Relaxed structures: Fm-3m KBr(100) on P63mc CdSe(11-20)

5 cells of KBr(100) on 2 of CdSe(11-20), with [031] along [1-101]; the film is strained by +2.5% and −3.7% in the plane and +0.4% along its normal. The learned potential PET-MAD placed the film on the substrate, for up to three pairs of terminations. DFT then relaxed up to 6 Å on each side of the interface, with the rest of the substrate held and the rest of the film rigid, and the same atoms of each slab alone.

The interface (30 Br, 44 Cd, 30 K and 44 Se atoms), relaxed in r2SCAN+rVV10:
148
Lattice="7.0487 7.4971 0 -7.0487 7.4971 0 0 0 56" pbc="T T F"
Se 0.739 2.359 7.281
Se -2.785 5.131 7.281
Se 4.264 5.131 7.281
Se 0.739 9.856 7.281
Cd -0.38 4.565 7.976
Cd -3.907 10.423 7.977
Cd 3.142 10.423 7.977
Cd -0.38 12.062 7.976
Cd -0.022 1.241 9.522
Cd -3.549 6.252 9.522
Cd 3.5 6.252 9.522
Cd -0.022 8.738 9.522
Se 0.823 6.218 9.616
Se -2.7 8.772 9.617
Se 4.348 8.772 9.617
Se 0.823 13.715 9.616
Se 0.837 2.482 11.73
Se -2.688 5.013 11.731
Se 4.361 5.013 11.731
Se 0.837 9.98 11.73
Cd -0.031 4.984 11.797
Cd -3.556 10.008 11.797
Cd 3.493 10.008 11.797
Cd -0.031 12.481 11.797
Cd -0.002 1.25 13.917
Cd -3.526 6.248 13.917
Se 0.87 6.248 13.917
Cd 3.523 6.248 13.917
Se -2.654 8.747 13.917
Cd -0.002 8.747 13.917
Se 4.394 8.747 13.917
Se 0.87 13.745 13.917
Se 0.87 2.499 16.081
Se -2.654 4.998 16.081
Cd -0.002 4.998 16.081
Se 4.394 4.998 16.081
Cd -3.526 9.996 16.081
Se 0.87 9.996 16.081
Cd 3.523 9.996 16.081
Cd -0.002 12.495 16.081
Cd -0.002 1.25 18.246
Cd -3.526 6.248 18.246
Se 0.87 6.248 18.246
Cd 3.523 6.248 18.246
Se -2.654 8.747 18.246
Cd -0.002 8.747 18.246
Se 4.394 8.747 18.246
Se 0.87 13.745 18.246
Se 0.87 2.499 20.41
Se -2.654 4.998 20.41
Cd -0.002 4.998 20.41
Se 4.394 4.998 20.41
Cd -3.526 9.996 20.41
Se 0.87 9.996 20.41
Cd 3.523 9.996 20.41
Cd -0.002 12.495 20.41
Cd -0.002 1.25 22.574
Cd -3.526 6.248 22.574
Se 0.87 6.248 22.574
Cd 3.523 6.248 22.574
Se -2.654 8.747 22.574
Cd -0.002 8.747 22.574
Se 4.394 8.747 22.574
Se 0.87 13.745 22.574
Se -2.674 5.005 24.743
Cd -0.023 4.953 24.68
Cd -3.558 10.002 24.698
Se 0.865 10.014 24.715
Cd 3.522 9.99 24.75
Cd -0.023 12.512 24.725
Se 0.836 2.452 24.772
Se 4.37 5.01 24.75
Se 0.884 6.247 26.801
Cd -3.583 6.21 26.937
Se -2.689 8.738 26.855
Cd -0.004 8.744 26.869
Se 0.807 13.713 26.939
Cd -0.049 1.238 26.996
Cd 3.567 6.286 26.951
Se 4.347 8.806 26.971
Cd -0.364 4.673 28.446
Cd -3.893 10.463 28.4
Cd -0.32 11.983 28.595
Cd 3.304 10.247 28.97
Se 0.752 9.739 29.145
Se 0.761 2.47 29.175
Se 4.314 5.126 29.18
Se -2.773 5.162 29.176
Br 3.806 9.638 31.684
K -4.642 5.322 32.243
K 5.134 6.674 32.233
K -0.481 3.733 32.29
K 0.875 8.298 32.254
Br 2.235 5.305 32.367
Br -1.878 6.84 32.447
Br -6.138 8.181 32.434
K -3.339 9.814 32.377
Br -0.447 11.332 32.366
Br 5.11 6.796 35.548
Br -0.523 3.744 35.559
Br -4.688 5.222 35.55
K 2.288 5.285 35.595
K -1.893 6.791 35.624
K -6.122 8.232 35.62
Br 0.927 8.313 35.557
Br -3.325 9.797 35.612
K 3.735 9.756 35.582
K -0.504 11.302 35.602
K -0.501 3.776 38.86
K -4.73 5.276 38.86
Br 2.319 5.276 38.86
Br -1.911 6.775 38.86
K 5.138 6.775 38.86
Br -6.14 8.274 38.86
K 0.909 8.274 38.86
K -3.32 9.774 38.86
Br 3.728 9.774 38.86
Br -0.501 11.273 38.86
Br -0.501 3.776 42.144
Br -4.73 5.276 42.144
K 2.319 5.276 42.144
K -1.911 6.775 42.144
Br 5.138 6.775 42.144
K -6.14 8.274 42.144
Br 0.909 8.274 42.144
Br -3.32 9.774 42.144
K 3.728 9.774 42.144
K -0.501 11.273 42.144
K -0.494 3.782 45.429
K -4.723 5.282 45.429
Br 2.325 5.283 45.417
Br -1.904 6.782 45.417
K 5.146 6.781 45.429
Br -6.134 8.282 45.417
K 0.916 8.281 45.429
K -3.313 9.78 45.429
Br 3.734 9.781 45.417
Br -0.495 11.281 45.417
Br -0.497 3.782 48.709
Br -4.726 5.281 48.709
K 2.323 5.279 48.68
K -1.907 6.778 48.68
Br 5.142 6.78 48.709
K -6.136 8.277 48.68
Br 0.913 8.28 48.709
Br -3.317 9.779 48.709
K 3.732 9.777 48.68
K -0.497 11.276 48.68

The strained slab of Fm-3m KBr(100) alone (30 Br and 30 K atoms), relaxed in r2SCAN+rVV10:
60
Lattice="7.0487 7.4971 0 -7.0487 7.4971 0 0 0 30.24" pbc="T T F"
K -0.504 3.788 6.943
Br 2.313 5.293 6.917
Br -1.916 6.788 6.923
K 5.138 6.778 6.94
Br -6.141 8.286 6.923
K 0.906 8.291 6.946
K -3.321 9.781 6.948
Br 3.729 9.784 6.916
Br -0.499 11.276 6.912
K -4.732 5.28 6.95
Br -0.504 3.784 10.206
Br -4.737 5.281 10.211
K 2.319 5.28 10.194
K -1.916 6.776 10.196
Br 5.141 6.78 10.205
K -6.136 8.279 10.196
Br 0.905 8.284 10.209
Br -3.321 9.779 10.208
K 3.727 9.777 10.196
K -0.5 11.275 10.198
K -0.502 3.777 13.479
K -4.731 5.276 13.479
Br 2.318 5.276 13.479
Br -1.912 6.776 13.479
K 5.137 6.776 13.479
Br -6.141 8.275 13.479
K 0.908 8.275 13.479
K -3.321 9.774 13.479
Br 3.727 9.774 13.479
Br -0.502 11.274 13.479
Br -0.502 3.777 16.763
Br -4.731 5.276 16.763
K 2.318 5.276 16.763
K -1.912 6.776 16.763
Br 5.137 6.776 16.763
K -6.141 8.275 16.763
Br 0.908 8.275 16.763
Br -3.321 9.774 16.763
K 3.727 9.774 16.763
K -0.502 11.274 16.763
K -0.494 3.783 20.048
K -4.724 5.283 20.048
Br 2.324 5.284 20.036
Br -1.905 6.783 20.036
K 5.145 6.782 20.048
Br -6.135 8.283 20.036
K 0.915 8.281 20.048
K -3.314 9.781 20.048
Br 3.733 9.782 20.036
Br -0.496 11.281 20.036
Br -0.498 3.782 23.328
Br -4.727 5.282 23.328
K 2.322 5.279 23.299
K -1.908 6.779 23.299
Br 5.141 6.781 23.328
K -6.137 8.278 23.299
Br 0.912 8.281 23.328
Br -3.317 9.78 23.328
K 3.731 9.777 23.299
K -0.498 11.277 23.299
